Relaxed surfaces of Sc2Co5B4 (Pbam)

Miller indices refer to the conventional cell with roughly a = 8.0 Å, b = 9.2 Å, c = 3.0 Å. A slab's termination, or an adsorbate's site, needn't be the most stable one. Unless it was free, the lattice is the bulk crystal's, which may come from another functional.

A (100) slab (16 B, 20 Co and 8 Sc atoms, net moment 13.6 μB), relaxed in r2SCAN:
44
Lattice="2.8664 0 0 0 9.2463 0 0 0 30.1396" pbc="T T F"
Sc 0 7.319 7.502
B 0 0.992 7.875
Co 1.433 5.022 7.933
Co 1.433 2.392 8.113
B 0 3.777 8.59
Co 1.433 9.184 8.685
B 0 5.427 9.265
Co 1.433 6.887 9.609
B 0 8.354 10.006
Sc 0 1.701 10.216
Co 1.433 4.176 10.349
Co 1.433 8.819 11.528
Sc 0 6.344 11.667
B 0 3.719 11.832
Co 1.433 2.231 12.281
B 0 0.835 12.725
Co 1.433 4.643 13.011
B 0 8.455 13.26
Co 1.433 7.056 13.722
B 0 5.561 14.197
Co 1.433 0.478 14.437
Sc 0 2.956 14.368
Co 1.433 5.101 15.703
Sc 0 7.579 15.771
B 0 0.938 15.942
Co 1.433 2.433 16.418
B 0 3.831 16.88
Co 1.433 0.019 17.128
B 0 5.458 17.414
Co 1.433 6.855 17.858
B 0 8.342 18.308
Sc 0 1.72 18.473
Co 1.433 4.196 18.611
Co 1.433 8.8 19.79
Sc 0 6.324 19.924
B 0 3.731 20.134
Co 1.433 2.264 20.531
B 0 0.804 20.874
Co 1.433 4.561 21.454
B 0 8.4 21.549
Co 1.433 7.015 22.026
Co 1.433 0.399 22.207
B 0 5.615 22.264
Sc 0 2.696 22.638

A (230) slab (40 B, 50 Co and 20 Sc atoms, net moment 38.4 μB), relaxed in r2SCAN:
110
Lattice="2.8664 0 0 0 28.9395 0 0 0 28.2319" pbc="T T F"
Co 1.433 23.465 7.479
B 0 21.993 7.565
B 0 24.861 7.917
Sc 0 18.887 8.011
Sc 0 14.522 8.05
B 0 5.575 8.239
B 0 10.78 8.365
Co 1.433 21.126 8.638
Co 1.433 6.858 8.724
Co 1.433 4.305 8.789
Co 1.433 9.417 8.78
Co 1.433 12.063 8.915
Co 1.433 16.749 9.058
Co 1.433 25.544 9.111
Co 1.433 1.738 9.291
Sc 0 28.103 9.52
B 0 3.126 9.646
B 0 8.075 9.585
Sc 0 23.174 9.717
B 0 12.913 10.147
Co 1.433 14.427 10.138
B 0 20.643 10.133
B 0 15.894 10.245
Co 1.433 19.119 10.16
B 0 17.64 10.251
Sc 0 5.622 10.614
B 0 25.62 10.601
B 0 1.688 10.691
Sc 0 10.339 10.736
Co 1.433 7.995 11.233
Co 1.433 0.407 11.422
Co 1.433 3.232 11.395
Co 1.433 26.873 11.365
Co 1.433 12.374 11.548
Co 1.433 21.529 11.466
Co 1.433 24.34 11.485
Co 1.433 16.759 11.674
Sc 0 19.225 12.311
B 0 23.129 12.299
B 0 28.086 12.27
Sc 0 14.35 12.377
B 0 4.082 12.715
Co 1.433 5.641 12.751
B 0 7.101 12.789
B 0 8.798 12.849
Co 1.433 10.262 12.901
B 0 11.82 12.934
B 0 21.707 13.233
Sc 0 25.668 13.218
Sc 0 1.516 13.278
B 0 16.769 13.264
Co 1.433 28.062 13.862
Co 1.433 23.29 14.013
Co 1.433 3.527 14.116
Co 1.433 17.997 14.116
Co 1.433 20.506 14.073
Co 1.433 12.703 14.219
Co 1.433 15.487 14.159
Co 1.433 7.932 14.37
Sc 0 5.538 14.954
Sc 0 10.325 15.013
B 0 14.286 14.999
B 0 19.225 14.968
B 0 24.173 15.298
Co 1.433 25.731 15.331
B 0 27.195 15.383
B 0 28.892 15.443
Co 1.433 1.413 15.481
B 0 2.972 15.517
B 0 12.864 15.933
Sc 0 16.769 15.921
Sc 0 21.643 15.855
B 0 7.908 15.962
Co 1.433 19.235 16.558
Co 1.433 11.653 16.747
Co 1.433 23.619 16.683
Co 1.433 3.822 16.837
Co 1.433 6.647 16.81
Co 1.433 14.465 16.766
Co 1.433 9.12 16.867
Co 1.433 27.998 16.999
B 0 5.366 17.541
Sc 0 25.655 17.496
Sc 0 1.431 17.618
B 0 10.373 17.631
B 0 18.354 17.981
B 0 20.099 17.986
B 0 15.35 18.099
Co 1.433 16.874 18.072
Co 1.433 21.566 18.094
B 0 23.08 18.085
Sc 0 12.819 18.514
B 0 3.927 18.586
B 0 27.919 18.647
Sc 0 7.89 18.712
Co 1.433 5.316 18.941
Co 1.433 10.45 19.121
Co 1.433 19.244 19.174
Co 1.433 23.93 19.317
Co 1.433 2.749 19.443
Co 1.433 0.196 19.508
Co 1.433 26.576 19.452
Co 1.433 14.867 19.594
B 0 25.213 19.867
B 0 1.479 19.993
Sc 0 17.106 20.221
Sc 0 21.471 20.182
B 0 11.132 20.315
B 0 14.001 20.666
Co 1.433 12.528 20.752

A (111) slab (32 B, 40 Co and 16 Sc atoms, net moment 19 μB), relaxed in r2SCAN:
88
Lattice="8.7328 0 0 0.9409 9.6346 0 0 0 25.2087" pbc="T T F"
Sc 2.626 1.546 7.404
B 0.928 3.346 7.825
Sc 1.238 5.91 8.033
Co 3.581 6.736 7.958
Co 1.723 8.712 8.052
Co 5.58 4.705 8.275
Co 0.253 1.667 8.442
B 8.65 7.948 8.527
B 4.188 3.308 8.666
Co 4.131 8.987 8.73
Sc 6.471 2.14 8.79
Co 8.219 4.018 8.838
B 3.655 4.93 8.797
B 8.938 9.621 8.879
B 4.956 0.085 9.161
Co 7.699 6.422 9.326
B 2.694 7.689 9.392
Co 2.168 3.48 9.473
Co 3.925 1.635 9.587
Sc 5.311 6.93 9.739
B 6.638 4.686 9.887
Co 7.393 8.847 9.854
Sc 1.622 0.63 10.085
B 8.851 2.667 10.142
Co 2.728 5.876 10.381
Co 0.906 7.896 10.5
B 4.951 9.292 10.586
Co 4.701 3.96 10.663
Co 7.973 0.907 10.873
Sc 9.099 5.151 10.903
B 7.602 7.259 11.129
B 3.174 2.506 11.222
Co 7.282 3.288 11.28
Co 3.42 8.115 11.296
B 2.689 4.12 11.52
Sc 5.574 1.411 11.604
Co 6.627 5.638 11.747
B 8.084 8.829 11.745
Co 1.071 2.617 12.017
B 1.861 6.932 12.007
Co 3.15 0.721 12.19
Co 5.904 8.327 12.221
B 5.745 3.891 12.515
Sc 4.251 6.006 12.482
B 7.957 1.939 12.694
Sc 1.659 9.458 12.727
Co 1.82 5.109 13.019
Co 8.739 7.138 12.988
Co 3.898 3.213 13.192
B 4.049 8.532 13.202
Co 7.075 0.192 13.462
B 6.559 6.635 13.464
Sc 8.128 4.419 13.604
B 2.28 1.71 13.689
Co 6.42 2.542 13.929
Co 2.49 7.35 13.913
B 1.795 3.324 13.986
B 7.041 8.206 14.079
Sc 4.603 0.679 14.306
Co 5.729 4.923 14.335
Co 0.269 1.87 14.546
B 0.959 6.173 14.623
Co 5.004 7.568 14.709
Co 3.182 9.588 14.828
B 4.851 3.163 15.066
Sc 3.348 5.2 15.124
B 7.064 1.144 15.321
Co 7.25 6.617 15.355
Sc 9.331 8.535 15.47
Co 1.044 4.195 15.622
Co 2.802 2.35 15.735
B 3.216 7.776 15.817
Co 6.944 9.042 15.882
B 8.746 5.745 16.047
B 5.705 5.844 16.33
B 1.314 0.9 16.412
Co 5.483 1.811 16.37
Sc 7.231 3.69 16.418
B 0.781 2.522 16.543
Co 1.779 6.478 16.479
B 5.993 7.517 16.682
Co 4.716 4.163 16.766
Co 8.122 1.125 16.934
Co 4.187 6.753 17.157
Sc 4.672 9.555 17.176
Co 2.329 8.729 17.251
B 4.041 2.484 17.383
Sc 2.344 4.284 17.805
